Relaxed structures from a DFT study of Si(CH3)3(N(C(CH3)(NCH3))(CH3)) adsorbed on Cu(111)

They can include metastable forms and reference structures, such as a clean host or a free molecule. Learned potentials proposed many of the starting structures, and made any amorphous part.

A slab (C7Cu100H18N2Si), relaxed in rev-vdW-DF2 with the first 50 atoms held:
128
Lattice="12.7551 0 0 -6.3776 11.0463 0 0 0 25" pbc="T T F"
Cu 1.275 0.736 6
Cu 3.826 0.736 6
Cu 6.378 0.736 6
Cu 8.929 0.736 6
Cu 11.48 0.736 6
Cu 0 2.946 6
Cu 2.551 2.946 6
Cu 5.102 2.946 6
Cu 7.653 2.946 6
Cu 10.204 2.946 6
Cu -1.276 5.155 6
Cu 1.275 5.155 6
Cu 3.826 5.155 6
Cu 6.378 5.155 6
Cu 8.929 5.155 6
Cu -2.551 7.364 6
Cu 0 7.364 6
Cu 2.551 7.364 6
Cu 5.102 7.364 6
Cu 7.653 7.364 6
Cu -3.827 9.573 6
Cu -1.276 9.573 6
Cu 1.275 9.573 6
Cu 3.826 9.573 6
Cu 6.378 9.573 6
Cu 0 0 8.083
Cu 2.551 0 8.083
Cu 5.102 0 8.083
Cu 7.653 0 8.083
Cu 10.204 0 8.083
Cu -1.276 2.209 8.083
Cu 1.276 2.209 8.083
Cu 3.826 2.209 8.083
Cu 6.378 2.209 8.083
Cu 8.929 2.209 8.083
Cu -2.551 4.418 8.083
Cu 0 4.418 8.083
Cu 2.551 4.418 8.083
Cu 5.102 4.418 8.083
Cu 7.653 4.418 8.083
Cu -3.827 6.628 8.083
Cu -1.276 6.628 8.083
Cu 1.275 6.628 8.083
Cu 3.826 6.628 8.083
Cu 6.378 6.628 8.083
Cu -5.102 8.837 8.083
Cu -2.551 8.837 8.083
Cu 0 8.837 8.083
Cu 2.551 8.837 8.083
Cu 5.102 8.837 8.083
Cu -0.006 1.477 10.145
Cu 7.653 1.474 10.141
Cu 10.202 1.478 10.149
Cu 1.268 3.683 10.144
Cu 3.824 3.686 10.143
Cu 6.38 3.685 10.143
Cu -2.551 5.895 10.147
Cu -0.007 5.891 10.142
Cu 2.547 5.89 10.148
Cu 7.652 5.89 10.148
Cu -3.827 8.101 10.145
Cu 1.273 8.099 10.139
Cu 3.826 8.103 10.149
Cu 6.374 8.101 10.148
Cu -5.103 10.311 10.142
Cu 2.55 10.316 10.14
Cu 5.098 10.315 10.147
Cu 2.555 1.468 10.155
Cu 5.092 1.47 10.155
Cu -1.281 3.684 10.151
Cu 8.928 3.684 10.15
Cu 5.1 5.893 10.152
Cu -1.281 8.134 10.198
Cu -2.529 10.306 10.212
Cu -0.024 10.299 10.185
Cu 1.258 0.742 12.193
Cu 8.925 0.743 12.214
Cu 11.469 0.742 12.214
Cu 6.386 0.761 12.181
Cu 10.197 2.949 12.219
Cu -0.01 2.951 12.213
Cu 2.536 2.961 12.195
Cu 5.102 2.962 12.19
Cu 7.65 2.952 12.217
Cu -1.284 5.155 12.216
Cu 1.27 5.154 12.214
Cu 3.821 5.159 12.214
Cu 6.372 5.157 12.216
Cu 8.921 5.154 12.216
Cu 0.003 7.346 12.181
Cu -2.566 7.353 12.205
Cu 2.554 7.361 12.204
Cu 5.096 7.366 12.218
Cu 7.639 7.358 12.202
Cu -3.855 9.569 12.188
Cu 1.297 9.574 12.168
Cu 3.825 9.578 12.216
Cu 6.361 9.576 12.204
Cu 3.805 0.756 12.254
Cu -1.292 9.582 12.496
H -4.175 8.983 14.431
H 1.135 9.12 14.633
N -0.909 9.796 14.592
H 1.081 1.064 14.677
H 5.013 2.541 14.732
H -0.116 7.864 14.717
H 3.272 2.513 15.027
N 4.178 0.615 15.082
C 0.139 8.881 15.054
C -0.993 10.968 15.167
C 4.225 2.068 15.34
H 6.845 1.462 15.375
C -3.866 9.084 15.488
H -2.984 8.446 15.636
C 1.282 0.858 15.743
C 6.515 0.564 15.926
Si -3.567 10.855 15.977
H 1.004 10.949 16.015
H 0.41 0.311 16.136
H -4.694 8.692 16.103
H 0.215 8.868 16.154
H 1.338 1.823 16.269
H 4.402 2.318 16.402
H 6.199 0.895 16.927
C -3.061 10.87 17.793
H -2.172 10.243 17.967
H 3.532 0.836 18.167
H -3.876 10.46 18.41

A slab (C7Cu100H18N2Si), relaxed in rev-vdW-DF2 with the first 50 atoms held:
128
Lattice="12.7551 0 0 -6.3776 11.0463 0 0 0 25" pbc="T T F"
Cu 1.275 0.736 6
Cu 3.826 0.736 6
Cu 6.378 0.736 6
Cu 8.929 0.736 6
Cu 11.48 0.736 6
Cu 0 2.946 6
Cu 2.551 2.946 6
Cu 5.102 2.946 6
Cu 7.653 2.946 6
Cu 10.204 2.946 6
Cu -1.276 5.155 6
Cu 1.275 5.155 6
Cu 3.826 5.155 6
Cu 6.378 5.155 6
Cu 8.929 5.155 6
Cu -2.551 7.364 6
Cu 0 7.364 6
Cu 2.551 7.364 6
Cu 5.102 7.364 6
Cu 7.653 7.364 6
Cu -3.827 9.573 6
Cu -1.276 9.573 6
Cu 1.275 9.573 6
Cu 3.826 9.573 6
Cu 6.378 9.573 6
Cu 0 0 8.083
Cu 2.551 0 8.083
Cu 5.102 0 8.083
Cu 7.653 0 8.083
Cu 10.204 0 8.083
Cu -1.276 2.209 8.083
Cu 1.276 2.209 8.083
Cu 3.826 2.209 8.083
Cu 6.378 2.209 8.083
Cu 8.929 2.209 8.083
Cu -2.551 4.418 8.083
Cu 0 4.418 8.083
Cu 2.551 4.418 8.083
Cu 5.102 4.418 8.083
Cu 7.653 4.418 8.083
Cu -3.827 6.628 8.083
Cu -1.276 6.628 8.083
Cu 1.275 6.628 8.083
Cu 3.826 6.628 8.083
Cu 6.378 6.628 8.083
Cu -5.102 8.837 8.083
Cu -2.551 8.837 8.083
Cu 0 8.837 8.083
Cu 2.551 8.837 8.083
Cu 5.102 8.837 8.083
Cu -0.001 1.471 10.149
Cu 2.551 1.476 10.147
Cu 5.097 1.47 10.14
Cu 7.651 1.471 10.148
Cu -1.278 3.681 10.146
Cu 1.273 3.682 10.144
Cu 6.376 3.685 10.14
Cu 8.929 3.686 10.146
Cu -2.554 5.896 10.146
Cu 0.001 5.892 10.14
Cu 7.65 5.897 10.142
Cu -1.283 8.104 10.144
Cu 1.275 8.101 10.139
Cu 3.828 8.101 10.149
Cu 6.374 8.098 10.149
Cu -2.556 10.31 10.149
Cu -0.005 10.309 10.146
Cu 2.55 10.311 10.149
Cu 5.103 10.311 10.148
Cu 10.202 1.473 10.152
Cu 3.822 3.711 10.194
Cu 2.572 5.877 10.201
Cu 5.072 5.88 10.203
Cu -3.831 8.104 10.15
Cu -5.104 10.312 10.152
Cu 1.27 0.738 12.221
Cu 3.818 0.737 12.211
Cu 6.375 0.732 12.211
Cu 8.925 0.738 12.218
Cu 11.476 0.74 12.216
Cu -0.009 2.943 12.206
Cu 2.529 2.939 12.201
Cu 5.108 2.925 12.165
Cu 7.662 2.943 12.198
Cu 10.2 2.947 12.212
Cu 1.246 5.15 12.198
Cu -1.288 5.159 12.2
Cu 6.397 5.16 12.182
Cu 8.93 5.159 12.214
Cu -2.56 7.369 12.212
Cu -0.014 7.369 12.186
Cu 2.542 7.384 12.186
Cu 5.104 7.381 12.214
Cu 7.65 7.37 12.215
Cu -3.832 9.577 12.218
Cu -1.284 9.578 12.214
Cu 1.266 9.583 12.205
Cu 3.825 9.585 12.21
Cu 6.376 9.58 12.218
Cu 3.812 5.172 12.557
H 2.051 7.444 14.315
H 5.949 4.328 14.522
H 4.886 2.899 14.576
N 3.922 4.837 14.665
H -0.653 7.264 14.733
H -0.251 3.708 14.795
C 5.028 3.928 14.972
H 3.527 7.064 15.248
C 2.431 7.061 15.287
H 2.702 2.533 15.437
C 2.833 4.681 15.396
H -1.689 4.372 15.578
N 1.951 5.707 15.576
C -0.638 4.092 15.754
C -0.615 7.151 15.831
C 2.572 3.386 16.121
H 5.2 3.847 16.06
H 2.08 7.758 16.064
H -1.658 7.062 16.177
Si 0.31 5.606 16.334
H -0.201 8.078 16.253
H -0.629 3.266 16.48
H 1.571 3.333 16.556
H 3.297 3.266 16.941
C 0.546 5.599 18.198
H 1.075 4.701 18.549
H 1.12 6.479 18.526
H -0.432 5.633 18.703

A slab (C7Cu100H18N2Si), relaxed in rev-vdW-DF2 with the first 50 atoms held:
128
Lattice="12.7551 0 0 -6.3776 11.0463 0 0 0 25" pbc="T T F"
Cu 1.275 0.736 6
Cu 3.826 0.736 6
Cu 6.378 0.736 6
Cu 8.929 0.736 6
Cu 11.48 0.736 6
Cu 0 2.946 6
Cu 2.551 2.946 6
Cu 5.102 2.946 6
Cu 7.653 2.946 6
Cu 10.204 2.946 6
Cu -1.276 5.155 6
Cu 1.275 5.155 6
Cu 3.826 5.155 6
Cu 6.378 5.155 6
Cu 8.929 5.155 6
Cu -2.551 7.364 6
Cu 0 7.364 6
Cu 2.551 7.364 6
Cu 5.102 7.364 6
Cu 7.653 7.364 6
Cu -3.827 9.573 6
Cu -1.276 9.573 6
Cu 1.275 9.573 6
Cu 3.826 9.573 6
Cu 6.378 9.573 6
Cu 0 0 8.083
Cu 2.551 0 8.083
Cu 5.102 0 8.083
Cu 7.653 0 8.083
Cu 10.204 0 8.083
Cu -1.276 2.209 8.083
Cu 1.276 2.209 8.083
Cu 3.826 2.209 8.083
Cu 6.378 2.209 8.083
Cu 8.929 2.209 8.083
Cu -2.551 4.418 8.083
Cu 0 4.418 8.083
Cu 2.551 4.418 8.083
Cu 5.102 4.418 8.083
Cu 7.653 4.418 8.083
Cu -3.827 6.628 8.083
Cu -1.276 6.628 8.083
Cu 1.275 6.628 8.083
Cu 3.826 6.628 8.083
Cu 6.378 6.628 8.083
Cu -5.102 8.837 8.083
Cu -2.551 8.837 8.083
Cu 0 8.837 8.083
Cu 2.551 8.837 8.083
Cu 5.102 8.837 8.083
Cu 2.545 1.475 10.15
Cu 7.651 1.475 10.145
Cu -1.279 3.681 10.142
Cu 1.274 3.68 10.144
Cu 3.825 3.682 10.149
Cu 6.373 3.683 10.15
Cu 8.924 3.681 10.14
Cu -2.557 5.898 10.14
Cu 0.001 5.895 10.144
Cu 2.551 5.892 10.146
Cu 5.098 5.888 10.144
Cu 7.646 5.894 10.146
Cu -3.83 8.104 10.15
Cu 1.274 8.103 10.149
Cu 3.826 8.101 10.139
Cu 6.373 8.103 10.14
Cu -5.1 10.315 10.144
Cu 2.545 10.315 10.142
Cu -0.027 1.458 10.205
Cu 5.099 1.475 10.152
Cu 10.227 1.458 10.201
Cu -1.277 8.104 10.152
Cu -2.552 10.313 10.153
Cu -0.005 10.313 10.15
Cu 5.099 10.338 10.193
Cu 1.284 0.735 12.214
Cu 3.825 0.741 12.219
Cu 6.369 0.742 12.22
Cu 8.905 0.74 12.201
Cu 7.644 2.95 12.203
Cu -0.002 2.97 12.186
Cu 2.549 2.951 12.209
Cu 5.096 2.95 12.218
Cu 10.185 2.971 12.193
Cu -1.284 5.173 12.186
Cu 1.275 5.166 12.206
Cu 3.821 5.157 12.216
Cu 6.37 5.158 12.213
Cu 8.918 5.166 12.197
Cu -2.558 7.372 12.21
Cu -0.005 7.371 12.215
Cu 2.542 7.361 12.212
Cu 5.097 7.358 12.193
Cu 7.649 7.363 12.215
Cu -3.826 9.576 12.219
Cu -1.28 9.579 12.219
Cu 1.262 9.576 12.215
Cu 3.796 9.559 12.165
Cu 6.395 9.562 12.176
Cu 11.48 0.76 12.551
H -0.355 3.482 14.325
H 5.568 9.554 14.5
N 11.25 0.478 14.649
H 3.789 9.651 14.566
H -2.033 5.629 14.716
H 7.987 3.277 14.791
C 4.728 10.101 14.956
H 0.132 2.039 15.261
C -0.476 2.951 15.294
H 8.658 0.209 15.423
C 10.515 1.298 15.382
H 7.74 4.864 15.526
N 10.88 2.6 15.563
C 8.092 3.841 15.733
C -2.114 5.537 15.813
H 4.764 9.912 16.043
C 9.294 0.795 16.106
H -0.103 3.626 16.078
H -1.118 5.715 16.244
H -2.777 6.35 16.153
Si 9.877 3.907 16.316
H 8.692 1.598 16.538
H 7.409 3.397 16.473
H 9.598 0.128 16.929
C 10 3.712 18.181
H 9.55 2.773 18.535
H -1.705 3.729 18.512
H 9.48 4.543 18.682

A slab (C7Cu100H18N2Si), relaxed in rev-vdW-DF2 with the first 50 atoms held:
128
Lattice="12.7551 0 0 -6.3776 11.0463 0 0 0 25" pbc="T T F"
Cu 1.275 0.736 6
Cu 3.826 0.736 6
Cu 6.378 0.736 6
Cu 8.929 0.736 6
Cu 11.48 0.736 6
Cu 0 2.946 6
Cu 2.551 2.946 6
Cu 5.102 2.946 6
Cu 7.653 2.946 6
Cu 10.204 2.946 6
Cu -1.276 5.155 6
Cu 1.275 5.155 6
Cu 3.826 5.155 6
Cu 6.378 5.155 6
Cu 8.929 5.155 6
Cu -2.551 7.364 6
Cu 0 7.364 6
Cu 2.551 7.364 6
Cu 5.102 7.364 6
Cu 7.653 7.364 6
Cu -3.827 9.573 6
Cu -1.276 9.573 6
Cu 1.275 9.573 6
Cu 3.826 9.573 6
Cu 6.378 9.573 6
Cu 0 0 8.083
Cu 2.551 0 8.083
Cu 5.102 0 8.083
Cu 7.653 0 8.083
Cu 10.204 0 8.083
Cu -1.276 2.209 8.083
Cu 1.276 2.209 8.083
Cu 3.826 2.209 8.083
Cu 6.378 2.209 8.083
Cu 8.929 2.209 8.083
Cu -2.551 4.418 8.083
Cu 0 4.418 8.083
Cu 2.551 4.418 8.083
Cu 5.102 4.418 8.083
Cu 7.653 4.418 8.083
Cu -3.827 6.628 8.083
Cu -1.276 6.628 8.083
Cu 1.275 6.628 8.083
Cu 3.826 6.628 8.083
Cu 6.378 6.628 8.083
Cu -5.102 8.837 8.083
Cu -2.551 8.837 8.083
Cu 0 8.837 8.083
Cu 2.551 8.837 8.083
Cu 5.102 8.837 8.083
Cu -0.005 1.475 10.145
Cu 2.553 1.476 10.147
Cu 5.103 1.473 10.146
Cu 7.651 1.468 10.143
Cu 10.199 1.472 10.145
Cu -1.275 3.684 10.146
Cu 3.824 3.684 10.149
Cu 6.375 3.686 10.138
Cu 8.925 3.687 10.139
Cu -2.551 5.895 10.142
Cu 0.001 5.895 10.149
Cu 2.548 5.895 10.15
Cu 5.099 5.895 10.149
Cu -1.28 8.103 10.148
Cu -5.105 10.311 10.14
Cu -2.548 10.31 10.139
Cu 5.095 10.309 10.14
Cu 1.275 3.684 10.152
Cu 7.651 5.92 10.199
Cu -3.852 8.086 10.194
Cu 1.273 8.102 10.152
Cu 3.828 8.102 10.15
Cu 6.4 8.084 10.203
Cu 0 10.309 10.15
Cu 2.547 10.308 10.151
Cu 3.827 0.746 12.212
Cu 6.373 0.737 12.214
Cu 8.923 0.736 12.211
Cu 11.47 0.746 12.213
Cu 1.27 0.756 12.196
Cu -0.005 2.95 12.212
Cu 5.094 2.942 12.206
Cu 7.65 2.94 12.183
Cu 10.202 2.943 12.198
Cu 2.547 2.951 12.217
Cu 6.36 5.144 12.186
Cu 8.945 5.143 12.192
Cu -1.274 5.157 12.204
Cu 1.271 5.159 12.217
Cu 3.814 5.156 12.212
Cu -2.541 7.36 12.202
Cu -0.003 7.368 12.22
Cu 2.542 7.368 12.219
Cu 5.083 7.364 12.215
Cu -3.815 9.6 12.166
Cu -1.277 9.576 12.213
Cu 1.269 9.576 12.22
Cu 3.818 9.578 12.216
Cu 6.356 9.599 12.175
Cu 7.642 7.35 12.549
H 6.807 4.601 14.319
H 7.078 9.583 14.494
N 7.843 7.639 14.65
H -3.897 9.551 14.577
H 8.567 2.514 14.711
H -1.549 4.977 14.794
C -4.822 9.066 14.958
C 6.907 5.129 15.291
H 6.264 6.017 15.262
C 8.607 6.847 15.384
H -2.332 8.001 15.429
H -1.24 3.395 15.517
N 8.291 5.532 15.564
C -1.632 4.402 15.732
C 8.644 2.606 15.809
H -4.875 9.253 16.045
H 9.339 1.819 16.147
H 6.559 4.436 16.072
C -2.95 7.396 16.112
H 7.656 2.389 16.238
Si 9.343 4.264 16.316
H -0.965 4.868 16.474
H -2.322 6.618 16.552
H -3.282 8.057 16.929
C 9.21 4.45 18.18
H 8.16 4.392 18.508
H 9.622 5.404 18.538
H 9.76 3.638 18.681
